Relaxed surfaces of PbHfIn6B8O24 (R-3)

Miller indices refer to the conventional cell with roughly a = 9.8 Å, c = 15.9 Å. A slab's termination, or an adsorbate's site, needn't be the most stable one. Unless it was free, the lattice is the bulk crystal's, which may come from another functional.

A (01-12) slab (16 B, 2 Hf, 12 In, 48 O and 2 Pb atoms), relaxed in r2SCAN with the first 38 atoms held:
80
Lattice="7.738 0 0 0 9.7546 0 0 0 25.6012" pbc="T T F"
O 0.33 5.588 10.503
O 4.074 9.081 10.605
O 0.176 0.706 10.826
O 1.179 3.494 11.303
B 1.189 4.877 11.323
B 5.024 4.876 11.278
O 1.189 8.389 11.31
B 4.96 0 11.428
O 4.97 1.383 11.448
In 3.074 2.439 11.376
In 6.943 2.439 11.376
O 4.96 6.243 11.441
In 3.074 7.316 11.376
In 6.943 7.316 11.376
B 1.124 0.002 11.473
O 5.973 4.171 11.925
O 2.074 5.55 12.146
O 5.818 9.044 12.248
O 2.034 0.661 12.308
O 7.424 6.735 13.293
O 3.412 3.129 13.405
O 7.163 1.764 13.517
O 3.283 8.103 13.485
O 0.576 3.726 14.132
B 0.423 2.391 14.233
B 0.42 7.365 14.231
Hf 2.279 0 14.272
In 6.148 0 14.272
O 4.116 0.991 14.27
B 4.138 2.389 14.314
In 2.279 4.877 14.272
Pb 6.148 4.877 14.272
B 4.136 7.363 14.312
O 0.443 8.764 14.274
O 3.983 6.029 14.413
O 5.133 7.991 15.027
O 1.276 1.652 15.059
O 1.146 6.625 15.139
O 1.14 1.773 7.601
O 4.806 3.383 7.715
O 0.942 6.581 7.737
O 4.859 8.113 7.755
Pb 7.638 9.648 7.86
O 2.038 8.63 8.297
O 5.548 1.214 8.408
B 1.927 2.433 8.429
B 5.678 2.567 8.4
O 1.974 3.87 8.422
O 5.609 5.93 8.41
B 1.907 7.267 8.412
B 5.653 7.359 8.539
Hf 3.812 4.835 8.602
In 7.69 4.957 8.568
In 3.833 9.733 8.606
O 6.703 3.167 9.152
O 2.822 6.568 9.246
O 2.802 1.793 9.329
O 6.542 7.899 9.431
O 4.091 4.221 10.465
O 4.926 3.018 15.196
O 2.568 9.055 16.268
O 6.409 0.711 16.368
O 2.481 4.184 16.386
O 6.308 5.61 16.755
In 1.487 2.438 17.093
In 5.337 2.49 17.15
In 1.471 7.224 17.126
In 5.328 7.37 17.112
B 7.38 0.065 17.176
O 7.358 8.419 17.214
B 3.466 9.7 17.177
O 3.429 1.333 17.256
O 7.308 3.531 17.331
B 3.413 4.804 17.264
O 3.408 6.213 17.313
B 7.328 4.952 17.422
O 0.561 0.768 17.868
O 4.343 8.978 17.898
O 4.257 4.052 17.997
O 0.6 5.589 18.051

A (0001) slab (16 B, 2 Hf, 12 In, 48 O and 2 Pb atoms), relaxed in r2SCAN with the first 40 atoms held:
80
Lattice="9.7546 0 0 -4.8773 8.4477 0 0 0 26.8679" pbc="T T F"
O -1.151 4.152 11.219
O 1.857 5.375 11.219
O -0.706 7.369 11.219
B 4.876 0.056 11.398
O 4.216 1.29 11.414
O 6.529 3.006 11.414
B 2.488 4.197 11.398
O 3.886 4.151 11.414
B 7.268 4.195 11.398
B 0 0 11.551
O -0.673 1.209 11.56
O 1.748 3.046 11.561
O -3.113 5.411 11.561
O 4.167 7.26 11.56
O -3.494 8.426 11.56
O 1.365 8.439 11.561
In 2.439 1.408 12.806
In 7.316 1.408 12.806
Pb 0 5.632 12.806
In 4.877 5.632 12.806
O 5.55 1.607 14.053
O -1.365 2.825 14.052
O 3.494 2.837 14.053
B 4.877 2.816 14.061
O 5.588 4.003 14.053
O 3.113 5.853 14.052
O -1.748 8.218 14.052
O 0.661 1.526 14.199
B 0.002 2.76 14.215
O -3.886 7.112 14.199
B -2.488 7.066 14.215
B 2.486 7.069 14.215
O 3.225 8.257 14.199
O 0.706 3.895 14.394
O -1.857 5.889 14.394
O 1.151 7.112 14.394
Hf 0 0 15.46
In 4.877 0 15.46
In -2.439 4.224 15.46
In 2.439 4.224 15.46
Pb 0 0 7.594
O 2.97 0.034 8.76
O 8.24 2.555 8.76
O 3.422 5.859 8.76
B 2.479 1.288 8.906
B 7.4 1.503 8.906
B 4.753 5.657 8.906
O 7.972 0.21 8.964
O 1.073 1.439 8.964
O 6.055 1.567 8.999
O 3.207 2.42 8.999
O 5.37 4.46 8.999
O 5.587 6.799 8.964
Hf 4.877 2.816 9.965
In -0.025 2.715 10.183
In -2.513 7.112 10.183
In 2.538 7.068 10.183
O 1.639 0.278 16.687
O 3.807 1.254 16.669
O 8.694 1.28 16.687
B 2.504 1.414 16.717
B 7.278 1.461 16.717
O 6.765 2.67 16.669
O 4.06 4.524 16.669
B 4.85 5.573 16.717
O 4.298 6.889 16.687
O 6.561 0.282 16.831
O 1.841 2.625 16.831
O 6.23 5.541 16.831
O -0.711 4.448 17.276
B 0 5.632 17.284
O 1.38 5.608 17.276
O -0.669 6.839 17.276
In 0.048 2.625 17.895
In -2.628 7.094 17.895
In 2.58 7.177 17.895
B 0 0 19.338
O 0.416 1.322 19.354
O -3.94 7.426 19.354
O 3.524 8.147 19.354

A (01-15) slab (32 B, 4 Hf, 24 In, 96 O and 4 Pb atoms), relaxed in r2SCAN with the first 80 atoms held:
160
Lattice="9.7546 0 0 4.8773 15.0464 0 0 0 29.5032" pbc="T T F"
O 7.897 7.942 11.874
In 2.439 3.189 11.969
In 7.316 3.189 11.969
Hf 4.877 10.712 11.969
In 9.755 10.712 11.969
O 11.612 13.482 12.064
O 5.588 6.057 12.22
O 6.641 13.637 12.371
O 8.603 12.338 12.495
B 4.877 4.949 12.647
O 3.494 4.966 12.631
O 8.389 4.954 12.635
O 10.46 6.076 12.577
B 7.268 12.441 12.647
B 12.242 12.444 12.646
O 13.641 12.406 12.678
B 9.756 4.951 12.81
O 5.55 3.815 13.065
O 6.529 11.335 13.082
O 10.416 3.79 13.23
O 11.503 11.424 13.205
In 2.439 6.76 13.459
In 7.316 6.76 13.459
In 4.877 14.283 13.459
Pb 9.755 14.283 13.459
O 3.129 2.095 13.712
O 4.216 9.729 13.687
O 8.103 2.184 13.835
O 9.081 9.704 13.852
B 4.876 8.568 14.107
O 0.991 1.113 14.239
B 2.389 1.075 14.271
B 7.363 1.078 14.27
O 4.171 7.444 14.34
O 6.243 8.565 14.283
B 9.755 8.57 14.27
O 11.138 8.553 14.286
O 6.029 1.181 14.422
O 12.868 14.929 14.546
O 9.044 7.462 14.697
O 3.02 0.037 14.853
In 4.877 2.807 14.948
Hf 9.755 2.807 14.948
In 7.316 10.33 14.948
In 12.193 10.33 14.948
O 6.735 5.577 15.043
O 5.588 13.199 15.2
O 11.519 5.732 15.35
O 3.726 4.433 15.474
B 2.391 4.536 15.627
B 7.365 4.539 15.626
B 4.877 12.09 15.626
O 8.389 12.096 15.614
O 13.249 12.108 15.611
O 10.46 13.217 15.557
O 8.764 4.502 15.657
B 9.756 12.092 15.789
O 5.55 10.956 16.045
O 1.652 3.43 16.061
O 6.625 3.519 16.184
O 10.416 10.932 16.209
Pb 4.877 6.378 16.438
In 9.755 6.378 16.438
In 7.316 13.901 16.438
In 12.193 13.901 16.438
O 9.094 1.824 16.666
O 3.129 9.237 16.691
O 4.204 1.799 16.831
O 8.103 9.326 16.815
B 9.753 0.663 17.086
B 4.877 0.665 17.25
B 7.363 8.22 17.249
O 10.745 8.254 17.219
O 6.261 0.648 17.265
O 1.365 0.66 17.262
B 12.144 8.217 17.25
O 13.926 14.585 17.319
O 6.029 8.323 17.401
O 7.991 7.024 17.525
O 9.044 14.604 17.676
Pb 9.681 0.203 7.644
O 8.25 2.988 7.883
O 3.227 2.962 8.101
O 1.046 2.058 8.339
B 7.349 2.098 8.334
O 6.005 2.347 8.341
B 2.434 1.87 8.369
O 2.924 0.655 8.687
O 7.798 0.835 8.79
Hf 4.735 3.557 9.192
In 9.715 3.672 9.182
O 11.392 6.368 9.189
O 6.526 6.549 9.448
O 5.63 14.026 9.413
O 13.212 13.143 9.552
B 2.377 5.404 9.708
O 3.802 5.404 9.695
O 8.571 5.359 9.658
B 7.194 5.413 9.775
B 4.78 12.962 9.816
Pb 9.545 7.514 9.881
O 1.772 4.237 10.242
O 6.511 4.271 10.232
O 5.342 11.898 10.422
In 12.331 14.722 10.521
In 7.231 14.778 10.469
In 4.905 7.155 10.59
O 4.23 2.481 10.82
O 9.076 2.557 10.939
O 8.076 10.069 10.857
O 13.007 10.051 11.013
B 4.925 1.287 11.081
O 4.29 0.097 11.156
O 5.904 9.04 11.197
O 6.282 1.352 11.311
B 7.325 9.042 11.31
B 12.237 8.982 11.274
O 10.869 9.077 11.319
O 1.391 1.447 11.352
B 9.772 1.457 11.353
O 3.08 7.737 11.531
O 9.095 0.332 11.755
In 2.401 2.445 17.829
In 7.296 2.458 17.849
O 3.039 7.204 17.846
Hf 9.758 9.907 17.85
In 4.846 10.018 17.874
O 6.788 12.854 18.14
O 10.474 5.336 18.278
O 11.547 12.854 18.272
O 8.675 11.493 18.572
O 3.774 11.576 18.613
B 7.27 11.707 18.571
B 12.217 11.691 18.604
O 8.434 4.125 18.675
B 9.837 4.132 18.658
O 5.576 5.224 18.726
O 3.555 4.024 18.845
B 4.98 3.992 18.911
O 11.391 10.573 18.928
O 10.544 3.04 18.984
O 5.652 2.837 19.078
O 6.537 10.64 19.056
In 9.707 13.245 19.158
In 7.359 5.958 19.317
In 2.554 5.897 19.366
O 9.16 8.745 19.541
B 9.69 7.557 20.105
O 4.209 9.027 20.103
O 11.064 7.507 20.256
O 6.187 7.727 20.388
B 4.766 7.758 20.371
O 8.884 6.565 20.506
In 7.372 9.43 20.548
O 4.034 6.665 20.616
In 11.996 9.392 20.607
O 10.046 12.472 20.975
B 9.675 11.201 21.404
O 8.331 10.878 21.529
O 10.642 10.276 21.775

A (10-14) slab (24 B, 3 Hf, 18 In, 72 O and 3 Pb atoms), relaxed in r2SCAN with the first 54 atoms held:
120
Lattice="9.7546 0 0 0 12.451 0 0 0 27.0841" pbc="T T F"
O 9.094 1.475 11.306
O 5.588 7.613 11.362
O 1.365 0.237 11.726
B 4.877 0.249 11.731
O 6.261 0.226 11.733
B 0.002 6.42 11.746
B 9.753 0.365 11.846
Hf 0 3.392 11.796
In 4.877 3.392 11.796
Pb 0 9.618 11.796
In 4.877 9.618 11.796
B 4.877 6.536 11.861
O 8.389 6.548 11.866
O 3.494 6.559 11.859
O 4.167 11.622 12.23
O 0.661 5.31 12.287
O 5.55 5.446 12.383
O 9.049 11.866 12.492
O 8.103 3.758 13.018
O 6.641 9.949 13.017
O 3.129 3.784 13.168
O 6.029 2.638 13.33
O 1.857 10.062 13.342
O 0.991 2.722 13.506
B 2.389 2.673 13.511
B 7.363 2.676 13.51
In 2.439 5.797 13.596
In 7.316 5.797 13.596
In 2.439 12.022 13.596
In 7.316 12.022 13.596
B 2.488 8.921 13.682
O 3.886 8.872 13.686
B 7.268 8.918 13.683
O 3.02 1.532 13.851
O 8.603 8.956 13.863
O 1.748 7.809 14.025
O 7.991 1.645 14.176
O 6.529 7.836 14.174
O 5.583 12.179 14.701
O 9.081 6.148 14.809
O 4.216 6.284 14.906
O 0.71 12.422 14.963
O 1.383 5.035 15.333
O 6.243 5.046 15.327
B 0 5.058 15.332
B 4.879 11.229 15.346
In 0 1.976 15.396
Pb 4.877 1.976 15.396
B 4.876 5.174 15.447
In 0 8.201 15.396
Hf 4.877 8.201 15.396
B 0 11.345 15.461
O 3.512 11.357 15.466
O 8.371 11.367 15.459
O 5.066 2.679 7.687
O 4.595 9.521 7.772
B 4.852 1.48 8.126
Pb 4.886 4.924 8.123
B 4.962 8.216 8.226
O 3.601 0.814 8.33
O 6.275 7.882 8.287
O 5.866 0.506 8.438
O 3.994 7.311 8.594
Hf 4.601 11.261 8.602
O 1.52 9.187 9.166
O 1.897 5.237 9.503
O 6.749 5.229 9.587
O 2.851 11.216 9.577
O 8.042 11.545 9.71
B 2.438 9.869 9.822
In 2.394 7.259 9.923
B 7.38 4.091 10.038
B 2.48 4.16 10.011
In 7.192 7.272 10.041
B 7.291 10.456 9.975
O 5.845 10.567 10.014
In 2.493 1.019 10.116
In 7.266 0.974 10.068
O 3.86 4.034 10.086
O 8.714 4.041 10.238
O 6.598 2.965 10.322
O 7.83 9.253 10.32
O 1.722 3.018 10.489
O 3.159 9.187 10.789
O 0.669 7.381 11.104
O 4.244 1.347 11.204
O 9.068 4.022 15.926
O 5.52 10.115 15.881
O 0.649 10.263 16.044
O 4.191 4.206 16.067
O 1.667 2.312 16.737
O 8.023 8.53 16.748
O 3.195 8.58 16.654
O 5.922 7.438 17.011
O 1.053 7.517 17.004
O 8.765 1.208 17.054
In 2.428 4.301 17.143
B 2.368 7.503 17.102
In 7.29 10.561 17.102
O 6.704 2.454 17.166
In 7.235 4.418 17.156
B 7.343 7.407 17.164
In 2.488 10.683 17.163
B 2.284 1.166 17.295
O 3.661 1.253 17.328
B 7.478 1.308 17.299
O 3.01 6.391 17.642
O 1.652 0.044 17.694
O 6.73 0.151 17.699
O 7.9 6.286 17.653
O 4.189 10.898 18.63
In 4.947 0.553 18.729
In 4.805 6.673 18.683
O 5.544 4.709 18.77
O 6.375 9.888 18.801
O 3.304 3.815 18.932
B 5.032 9.75 18.923
B 4.633 3.588 19.083
O 4.415 8.582 19.314
O 5.194 2.428 19.553
